Relaxed structures: I4/mmm MoSi2(001) on P3121 GeO2(10-11)

10 cells of MoSi2(001) on 3 of GeO2(10-11), with [130] along [1-10-1]; the film is strained by +3.4% and −1.0% in the plane and +0.0% along its normal. The learned potential PET-MAD placed the film on the substrate, for up to three pairs of terminations. DFT then relaxed up to 6 Å on each side of the interface, with the rest of the substrate held and the rest of the film rigid, and the same atoms of each slab alone.

The interface (54 Ge, 30 Mo, 108 O and 60 Si atoms), relaxed in r2SCAN+rVV10:
252
Lattice="-7.3912 -7.081 0 7.3912 -7.081 0 0 0 44.8" pbc="T T F"
O 1.524 -12.235 6.78
O -0.94 -5.154 6.78
O 3.988 -5.154 6.78
O -0.445 -10.129 7.489
O -2.909 -3.048 7.489
O 2.019 -3.048 7.489
Ge 0.605 -11.501 7.93
Ge -1.859 -4.419 7.93
Ge 3.069 -4.419 7.93
O -2.608 -8.377 8.075
O 2.32 -8.377 8.075
O -0.144 -1.296 8.075
Ge -1.002 -8.905 8.527
Ge 3.925 -8.905 8.527
Ge 1.462 -1.824 8.527
O -5.106 -7.354 8.625
O -0.179 -7.354 8.625
O 4.749 -7.354 8.625
O -0.537 -12.542 8.935
Ge -3.435 -7.1 8.878
Ge 1.492 -7.1 8.878
Ge 6.42 -7.1 8.878
O -3 -5.461 8.935
O 1.927 -5.461 8.935
O 1.402 -10.815 9.416
O -1.062 -3.733 9.416
O 3.866 -3.734 9.416
O -1.032 -9.365 10.237
O 3.895 -9.365 10.237
O 1.431 -2.284 10.237
O -3.124 -7.446 10.832
O 1.803 -7.446 10.832
O 6.731 -7.446 10.832
Ge 1.156 -11.416 11.009
Ge -1.308 -4.335 11.009
Ge 3.62 -4.335 11.009
O -5.387 -5.863 11.308
O -0.46 -5.863 11.308
O 4.468 -5.863 11.308
Ge -2.12 -8.883 11.471
Ge 2.807 -8.883 11.471
Ge 0.343 -1.802 11.471
O -0.425 -11.698 11.695
O -2.889 -4.617 11.695
O 2.039 -4.617 11.695
Ge -3.773 -6.081 11.897
Ge 1.154 -6.081 11.897
Ge 6.082 -6.081 11.897
O -3.201 -10.109 12.041
O 1.726 -10.109 12.041
O -0.737 -3.028 12.041
O -1.168 -8.378 12.828
O 3.76 -8.378 12.828
O 1.296 -1.297 12.828
O -3.632 -6.617 13.539
O 1.296 -6.617 13.539
O 6.223 -6.617 13.539
O 1.726 -11.968 14.326
O -0.737 -4.887 14.326
O 4.19 -4.887 14.326
Ge -1.364 -8.863 14.501
Ge 3.564 -8.863 14.501
Ge 1.1 -1.782 14.501
O -0.559 -10.393 14.79
O -3.022 -3.312 14.79
O 1.905 -3.312 14.79
Ge -4.664 -6.212 14.886
Ge 0.264 -6.212 14.886
Ge 5.191 -6.212 14.886
O -3.022 -9.112 14.982
O 1.905 -9.112 14.982
O -0.559 -2.031 14.982
Ge 1.1 -10.642 15.271
Ge -1.364 -3.561 15.271
Ge 3.564 -3.561 15.271
O -5.665 -7.537 15.446
O -0.737 -7.537 15.446
O 4.19 -7.537 15.446
O -1.168 -12.887 16.233
O -3.632 -5.806 16.233
O 1.296 -5.806 16.233
O 1.296 -11.127 16.944
O -1.168 -4.046 16.944
O 3.76 -4.046 16.944
O -0.737 -9.396 17.731
O 4.19 -9.396 17.731
O 1.726 -2.315 17.731
Ge -3.827 -6.292 17.906
Ge 1.1 -6.292 17.906
Ge 6.027 -6.292 17.906
O -3.022 -7.822 18.195
O 1.905 -7.822 18.195
O -0.559 -0.74 18.195
Ge 0.264 -10.721 18.291
Ge -2.2 -3.64 18.291
Ge 2.727 -3.64 18.291
O -5.486 -6.54 18.387
O -0.559 -6.54 18.387
O 4.369 -6.54 18.387
Ge -6.291 -8.07 18.677
Ge -1.364 -8.07 18.677
Ge 3.564 -8.07 18.677
O -0.737 -12.047 18.852
O -3.201 -4.966 18.852
O 1.726 -4.966 18.852
O -3.632 -10.316 19.638
O 1.296 -10.316 19.638
O -1.168 -3.235 19.638
O -1.168 -8.555 20.35
O 3.76 -8.555 20.35
O 1.296 -1.474 20.35
O -3.19 -6.838 21.129
O 1.761 -6.81 21.051
O 6.643 -6.845 21.106
Ge 1.107 -10.773 21.313
Ge -1.391 -3.753 21.296
Ge 3.586 -3.687 21.322
O -0.545 -5.267 21.549
O 1.877 -12.326 21.573
O 4.374 -5.223 21.599
O -0.568 -11.029 21.703
Ge 2.745 -8.118 21.687
Ge 0.22 -1.11 21.672
Ge -2.169 -8.121 21.751
O -3.036 -4.018 21.784
O 1.921 -3.947 21.787
Ge -1.345 -12.564 22.013
Ge 1.124 -5.488 21.986
Ge -3.866 -5.53 22.061
O 1.717 -9.425 22.228
O -0.775 -2.431 22.234
O -3.138 -9.473 22.273
O 3.891 -7.716 22.928
O -6.141 -7.874 23.029
O -1.437 -7.527 23.263
O 1.336 -6.12 23.608
O -1.104 -12.965 23.693
O -3.822 -6.014 23.739
O 1.502 -11.242 24.422
Ge 3.775 -8.271 24.588
O -0.501 -4.358 24.639
O 4.112 -4.172 24.68
Ge 1.012 -1.313 24.688
O 4.444 -9.878 24.785
O -0.467 -9.536 24.899
Ge -1.352 -8.075 24.929
Ge -5.016 -5.574 24.928
O 2.082 -8.409 24.972
Ge 5.248 -5.453 25.015
O 2.045 -2.672 25
Ge 0.663 -5.552 25.09
O -0.596 -1.648 25.232
Ge 1.185 -9.857 25.509
O -5.97 -6.912 25.516
O 4.453 -6.941 25.536
Ge -1.433 -3.177 25.656
O -0.3 -6.867 25.94
O -2.779 -8.146 25.957
O 2.059 -5.269 26.137
Ge 3.237 -3.438 26.07
O -1.136 -11.852 26.274
O -4.142 -5.187 26.377
Si -2.881 -8.232 27.687
Si -1.485 -11.284 27.803
Si 2.505 -5.598 27.808
Si 1.3 -9.829 27.884
Si -0.218 -6.962 27.854
Si -4.538 -5.488 27.946
Si -1.685 -3.999 27.91
Si -0.167 -13.984 27.991
Si 4.168 -8.386 27.978
Si 1.166 -2.639 28.016
Mo -3.799 -10.479 28.609
Mo -0.883 -9.069 29.117
Mo -5.341 -7.656 29.144
Mo 1.976 -7.644 29.119
Mo 0.601 -11.888 29.208
Mo 3.493 -10.465 29.192
Mo -2.375 -6.194 29.15
Mo 4.981 -6.219 29.161
Mo 0.49 -4.79 29.168
Mo -0.979 -1.951 29.215
Si -3.139 -8.369 30.341
Si -1.662 -11.173 30.383
Si 1.29 -9.765 30.444
Si 4.215 -8.33 30.445
Si -0.195 -6.942 30.432
Si 7.205 -6.906 30.448
Si 2.772 -5.484 30.377
Si 1.205 -2.662 30.441
Si -4.6 -5.533 30.461
Si -1.686 -4.07 30.458
Si 0.549 -11.887 31.74
Si 3.495 -10.469 31.748
Si -0.942 -9.056 31.721
Si -5.349 -7.644 31.711
Si 2.012 -7.62 31.723
Si -2.404 -6.236 31.725
Si 4.978 -6.212 31.711
Si 0.545 -4.812 31.731
Si 3.51 -3.386 31.737
Si -0.95 -1.961 31.743
Mo -1.675 -11.178 33.018
Mo 1.282 -9.761 33.018
Mo -3.153 -8.345 33.018
Mo 4.238 -8.345 33.018
Mo -0.196 -6.929 33.018
Mo 7.195 -6.929 33.018
Mo -4.631 -5.513 33.018
Mo 2.76 -5.513 33.018
Mo -1.675 -4.096 33.018
Mo 1.282 -2.68 33.018
Si 0.543 -11.886 34.286
Si 3.499 -10.469 34.286
Si -0.936 -9.053 34.286
Si -5.37 -7.637 34.286
Si 2.021 -7.637 34.286
Si -2.414 -6.221 34.286
Si 4.977 -6.221 34.286
Si 0.543 -4.805 34.286
Si 3.499 -3.388 34.286
Si -0.936 -1.972 34.286
Si -1.674 -11.179 35.585
Si 1.282 -9.763 35.585
Si -3.152 -8.347 35.585
Si 4.239 -8.347 35.585
Si -0.196 -6.931 35.585
Si 7.195 -6.931 35.585
Si -4.631 -5.514 35.585
Si 2.761 -5.515 35.585
Si -1.674 -4.098 35.585
Si 1.282 -2.682 35.585
Mo 0.544 -11.888 36.842
Mo 3.5 -10.472 36.842
Mo -0.934 -9.056 36.842
Mo -5.369 -7.64 36.842
Mo 2.022 -7.64 36.842
Mo -2.413 -6.223 36.842
Mo 4.979 -6.224 36.842
Mo 0.544 -4.807 36.842
Mo 3.5 -3.391 36.842
Mo -0.934 -1.975 36.842
Si -1.676 -11.18 38.068
Si 1.28 -9.763 38.068
Si -3.155 -8.347 38.068
Si 4.237 -8.347 38.068
Si -0.198 -6.931 38.068
Si 7.193 -6.931 38.068
Si -4.633 -5.515 38.068
Si 2.758 -5.515 38.068
Si -1.676 -4.099 38.068
Si 1.28 -2.682 38.068

The strained slab of I4/mmm MoSi2(001) alone (30 Mo and 60 Si atoms), relaxed in r2SCAN+rVV10:
90
Lattice="-7.3912 -7.081 0 7.3912 -7.081 0 0 0 24" pbc="T T F"
Si -0.144 -13.956 6.956
Si -1.622 -11.123 6.956
Si 1.334 -9.707 6.956
Si -3.1 -8.291 6.956
Si 4.291 -8.291 6.956
Si -0.144 -6.875 6.956
Si -4.579 -5.458 6.956
Si 2.813 -5.458 6.956
Si -1.622 -4.042 6.956
Si 1.334 -2.626 6.956
Mo 0.595 -11.831 8.131
Mo -3.84 -10.415 8.131
Mo 3.551 -10.415 8.131
Mo -0.883 -8.999 8.131
Mo -5.318 -7.582 8.131
Mo 2.073 -7.583 8.131
Mo -2.361 -6.166 8.131
Mo 5.03 -6.166 8.131
Mo 0.595 -4.75 8.131
Mo -0.883 -1.918 8.131
Si -0.144 -13.955 9.42
Si -1.622 -11.123 9.42
Si 1.334 -9.707 9.42
Si -3.101 -8.291 9.42
Si 4.291 -8.291 9.42
Si -0.144 -6.874 9.42
Si -4.579 -5.458 9.42
Si 2.812 -5.458 9.42
Si -1.622 -4.042 9.42
Si 1.334 -2.626 9.42
Si 0.595 -11.831 10.708
Si -3.84 -10.415 10.708
Si 3.551 -10.415 10.708
Si -0.884 -8.998 10.708
Si -5.318 -7.582 10.708
Si 2.073 -7.582 10.708
Si -2.362 -6.166 10.708
Si 5.029 -6.166 10.708
Si 0.595 -4.75 10.708
Si -0.884 -1.917 10.708
Mo -0.145 -13.955 12.003
Mo -1.623 -11.123 12.003
Mo 1.334 -9.706 12.003
Mo -3.101 -8.29 12.003
Mo 4.29 -8.29 12.003
Mo -0.145 -6.874 12.003
Mo -4.579 -5.458 12.003
Mo 2.812 -5.458 12.003
Mo -1.623 -4.042 12.003
Mo 1.334 -2.625 12.003
Si 0.594 -11.831 13.271
Si -3.84 -10.415 13.271
Si 3.551 -10.415 13.271
Si -0.884 -8.998 13.271
Si -5.319 -7.582 13.271
Si 2.073 -7.582 13.271
Si -2.362 -6.166 13.271
Si 5.029 -6.166 13.271
Si 0.594 -4.75 13.271
Si -0.884 -1.917 13.271
Si -0.144 -13.957 14.57
Si -1.622 -11.124 14.57
Si 1.334 -9.708 14.57
Si -3.1 -8.292 14.57
Si 4.291 -8.292 14.57
Si -0.144 -6.876 14.57
Si -4.579 -5.46 14.57
Si 2.812 -5.46 14.57
Si -1.622 -4.043 14.57
Si 1.334 -2.627 14.57
Mo 0.596 -11.833 15.827
Mo -3.839 -10.417 15.827
Mo 3.552 -10.417 15.827
Mo -0.883 -9.001 15.827
Mo -5.317 -7.585 15.827
Mo 2.074 -7.585 15.827
Mo -2.361 -6.169 15.827
Mo 5.03 -6.169 15.827
Mo 0.596 -4.752 15.827
Mo -0.883 -1.92 15.827
Si -0.146 -13.957 17.053
Si -1.625 -11.125 17.053
Si 1.332 -9.709 17.053
Si -3.103 -8.292 17.053
Si 4.288 -8.292 17.053
Si -0.146 -6.876 17.053
Si -4.581 -5.46 17.053
Si 2.81 -5.46 17.053
Si -1.625 -4.044 17.053
Si 1.332 -2.628 17.053
